Relaxed point defects in CuZn10Al4Ga3V6N24 (P1)

Each is one defect in a periodic cell, named by the atoms that it adds and removes. Nearby atoms may have rearranged, and its site needn't be the most stable one. Unless it was free, the lattice is the bulk crystal's, which may come from another functional.

Li in place of one Zn atom (Al8Cu2Ga6LiN48V12Zn19, charge +1), loosely relaxed in r2SCAN:
96
Lattice="-8.3848 -0.013 5.163 8.4183 -0.0181 5.1647 2.3124 12.4373 -0.0035" pbc="T T T"
V 1.664 8.157 0.231
N 2.63 9.846 0.513
N 2.264 10.88 1.612
N -1.806 3.84 1.809
N 3.519 2.798 1.916
N -1.432 7.053 1.927
N 1.552 7.762 1.902
N -2.357 0.727 2.007
N 0.648 1.917 2.015
N 1.319 4.851 2.035
N -0.692 10.284 2.021
N 4.157 6.172 2.064
N 4.962 9.066 2.128
V 0.581 11.452 2.438
Zn 1.252 0.02 2.456
Al 4.212 1.145 2.506
Al 6 10.523 2.549
Ga -1.197 2.18 2.579
V 1.825 3.206 2.576
Zn 4.793 4.328 2.576
Zn -0.624 5.29 2.594
Al 2.389 6.275 2.641
V 5.41 7.41 2.618
Li 2.984 9.25 2.638
Zn -0.142 8.428 2.667
N 0.662 11.518 4.223
N 8.915 11.609 4.278
N -4.289 1.117 4.396
N 4.061 1.12 4.391
N 1.895 3.275 4.37
N 5.527 7.39 4.428
N -2.932 7.518 4.439
N -2.532 10.657 4.426
N 5.927 10.663 4.428
N 1.324 0.05 4.515
N -7.035 0.212 4.518
N -1.238 2.353 4.503
N 7.181 2.365 4.488
N 2.342 6.461 4.505
N -6.021 6.681 4.524
N 4.878 4.228 4.602
N -3.532 4.263 4.599
N -0.752 5.329 4.616
N 7.696 5.317 4.645
N -0.003 8.34 4.659
N 8.409 8.363 4.695
N 2.827 9.364 4.731
Zn 0.609 1.875 5.11
Ga -4.749 2.89 5.123
Ga 3.634 2.883 5.134
Zn 4.797 9.111 5.069
Zn -0.626 10.211 5.116
Zn 7.762 10.213 5.148
Ga 2.338 11.2 5.071
V -3.014 12.25 5.087
V 5.366 12.229 5.084
Cu -2.386 0.786 5.153
Cu 5.949 0.906 5.19
Zn -7.776 2.003 5.153
V -1.811 3.933 5.155
V 6.604 3.926 5.164
Zn 1.148 4.979 5.203
Zn -7.18 5.072 5.172
Zn 4.207 6.045 5.2
Zn -4.2 6.09 5.198
Al -1.258 7.048 5.192
Al 7.176 7.026 5.208
V 1.719 8.022 5.176
Zn -3.667 9.198 5.321
N -2.931 12.165 6.946
N 5.465 12.195 6.948
N -1.796 3.877 6.965
N 1.728 7.946 7.015
N 0.664 2.055 7.148
N 3.562 2.788 7.091
N -1.344 7.04 7.071
N -0.616 10.288 7.147
N 2.257 11.291 7.052
N -2.396 0.809 7.162
N 1.369 4.943 7.232
N 4.182 6.177 7.244
N 4.89 9.109 7.172
Zn 2.968 9.452 7.207
Zn 1.307 0.233 7.636
V 0.536 11.58 7.648
Al 4.281 1.117 7.662
Ga -1.186 2.226 7.719
V 1.87 3.279 7.735
Zn 4.82 4.317 7.737
Al 5.947 10.53 7.71
Zn -0.597 5.301 7.775
Al 2.408 6.413 7.817
V 5.374 7.44 7.785
Zn -0.051 8.434 7.8
N 1.943 3.316 9.531
Ga 2.287 11.477 9.99

Li in place of one Zn atom (Al16Cu4Ga12LiN96V24Zn39, charge -1), relaxed in r2SCAN:
192
Lattice="-8.3681 -0.0286 10.3268 -8.435 0.0336 -10.3285 6.0891 -12.4399 0.0043" pbc="T T T"
N -4.157 -8.523 -8.51
N -8.526 -1.16 -8.388
N -1.712 -10.392 -8.283
N -6.568 -6.224 -8.297
N -5.875 -3.283 -8.301
V -5.356 -4.961 -7.757
Zn -7.812 -2.951 -7.755
Zn -1.104 -12.247 -7.727
Ga -3.56 -10.174 -7.725
Zn -5.961 -8.074 -7.748
Zn -2.96 -7.075 -7.745
N -5.235 -4.974 -5.953
N -10.117 -0.841 -5.957
N -0.458 -9.133 -5.94
N -8.398 -5.907 -5.872
N -4.848 -1.752 -5.877
N -3.574 -10.044 -5.794
N -1.03 -12.333 -5.694
N -5.889 -8.176 -5.725
N -3.088 -7.09 -5.716
N -7.916 -2.999 -5.723
Ga -7.121 -9.53 -5.175
V -4.158 -8.476 -5.156
Zn -1.171 -7.399 -5.168
Zn -6.54 -6.343 -5.171
Al -3.572 -5.361 -5.179
V -9 -4.348 -5.164
Zn -5.997 -3.28 -5.163
Zn -11.376 -2.206 -5.158
Ga -8.416 -1.216 -5.153
V -5.389 -0.184 -5.186
Cu -4.759 -11.569 -5.103
Zn -1.741 -10.52 -5.148
N -8.971 -4.455 -3.357
N -4.139 -8.541 -3.347
N -3.709 -5.34 -3.293
N -0.575 -4.463 -3.346
N -13.704 -0.216 -3.326
N -5.302 -0.219 -3.322
N -7.212 -9.613 -3.217
N 1.189 -9.616 -3.212
N -8.51 -1.179 -3.22
N -4.744 -11.606 -3.086
N -1.693 -10.407 -3.117
N -9.398 -7.489 -3.134
N -0.997 -7.496 -3.131
N -6.55 -6.239 -3.134
N -5.863 -3.299 -3.133
N -11.383 -2.113 -3.127
N -2.986 -2.114 -3.122
Zn -1.089 -12.266 -2.556
Al -6.522 -11.277 -2.612
Al 1.88 -11.28 -2.607
Ga -3.544 -10.192 -2.559
V -8.906 -9.151 -2.575
V -0.504 -9.155 -2.572
Zn -5.943 -8.089 -2.584
Zn -2.946 -7.093 -2.582
Al -8.332 -6.035 -2.586
Al 0.067 -6.036 -2.591
V -5.338 -4.977 -2.592
Zn -10.777 -3.963 -2.574
Zn -2.371 -3.964 -2.58
Zn -7.8 -2.967 -2.559
Al -13.162 -1.886 -2.604
Al -4.762 -1.888 -2.593
V -10.191 -0.843 -2.57
V -1.791 -0.845 -2.572
N -8.841 -9.146 -0.784
N -0.44 -9.15 -0.779
N -13.621 -4.989 -0.793
N -5.213 -4.989 -0.793
N -10.102 -0.857 -0.801
N -1.7 -0.858 -0.795
N -6.672 -11.303 -0.722
N 1.732 -11.309 -0.717
N -8.379 -5.932 -0.713
N 0.02 -5.927 -0.706
N -13.228 -1.765 -0.716
N -4.829 -1.774 -0.706
N -3.556 -10.062 -0.631
N -5.869 -8.193 -0.563
N 2.53 -8.195 -0.559
N -11.471 -7.104 -0.551
N -3.067 -7.106 -0.556
N -10.724 -4.083 -0.551
N 0.505 -3.015 -0.56
N -1.011 -12.354 -0.525
N -9.413 -12.346 -0.535
N -2.306 -4.081 -0.541
N -7.898 -3.008 -0.536
Zn -10.125 -10.533 0.013
Zn -1.725 -10.543 0.019
Ga -7.104 -9.541 -0.009
Ga 1.297 -9.548 -0.008
V -12.543 -8.489 0.008
V -4.14 -8.493 0.006
Zn -9.556 -7.417 0.004
Zn -1.161 -7.424 0.002
Zn -6.527 -6.356 -0.004
Zn 1.877 -6.361 -0.008
Al -11.96 -5.375 -0.012
Al -3.553 -5.381 -0.008
V -8.996 -4.374 0.007
V -0.581 -4.364 -0.005
Zn -14.379 -3.294 -0.007
Zn -5.998 -3.303 0.032
Zn -11.355 -2.226 0.009
Zn -2.959 -2.222 0.01
Ga -8.406 -1.237 0.038
Ga 0.002 -1.232 0.004
V -13.772 -0.197 -0.028
V -5.372 -0.203 -0.022
Cu -4.749 -11.585 0.058
Cu 3.659 -11.588 0.063
N -4.122 -8.556 1.813
N -8.997 -4.511 1.771
N -0.551 -4.473 1.805
N -13.689 -0.228 1.836
N -5.285 -0.238 1.841
N -7.198 -9.625 1.948
N 1.208 -9.633 1.949
N -12.098 -5.352 1.875
N -3.67 -5.367 1.87
N -8.536 -1.129 1.947
N -1.673 -10.415 2.048
N -9.381 -7.513 2.036
N -0.977 -7.508 2.033
N -6.534 -6.256 2.024
N -5.786 -3.346 2.03
N -11.372 -2.131 2.031
N -2.957 -2.124 2.044
N -4.737 -11.609 2.076
N 3.677 -11.623 2.079
Li -7.795 -2.989 2.542
Zn -1.078 -12.294 2.604
Al -6.506 -11.288 2.554
Al 1.897 -11.298 2.553
Ga -3.531 -10.212 2.596
V -8.89 -9.168 2.593
V -0.486 -9.17 2.592
Zn -5.927 -8.095 2.577
Zn -2.931 -7.111 2.583
Al 0.085 -6.053 2.575
Al -8.311 -6.04 2.57
V -5.314 -4.988 2.569
Zn -10.736 -3.963 2.593
Zn -2.361 -3.983 2.583
Al -13.14 -1.897 2.561
Al -4.745 -1.913 2.567
V -10.177 -0.853 2.596
V -1.77 -0.858 2.596
N -6.66 -11.319 4.446
N 1.75 -11.323 4.443
N -0.423 -9.166 4.386
N -5.193 -5.003 4.38
N -10.092 -0.862 4.38
N -3.54 -10.075 4.53
N -8.362 -5.944 4.451
N -4.807 -1.785 4.455
N -0.993 -12.37 4.638
N -5.853 -8.21 4.604
N -3.05 -7.125 4.613
N -10.703 -4.091 4.624
N -2.289 -4.1 4.623
N -7.9 -3.047 4.636
Zn -6.506 -6.367 5.146
Al -3.541 -5.398 5.149
Zn -5.987 -3.318 5.13
V -5.354 -0.216 5.138
Cu -4.731 -11.593 5.225
Zn -1.71 -10.558 5.174
Ga -7.089 -9.556 5.156
V -4.124 -8.51 5.172
Zn -1.142 -7.44 5.164
V -8.964 -4.373 5.156
Zn -11.339 -2.234 5.166
Ga -8.391 -1.265 5.151
N -4.106 -8.571 6.983
N -3.673 -5.373 7.035
N -8.483 -1.204 7.103
N -4.711 -11.636 7.243
N -1.661 -10.435 7.207
N -6.517 -6.271 7.193
N -5.823 -3.334 7.186
Zn -5.909 -8.119 7.743
Zn -2.913 -7.125 7.749
V -5.306 -5.007 7.73
Zn -7.769 -3.004 7.724
Zn -1.058 -12.297 7.757
Ga -3.511 -10.222 7.767
N -3.524 -10.091 9.698
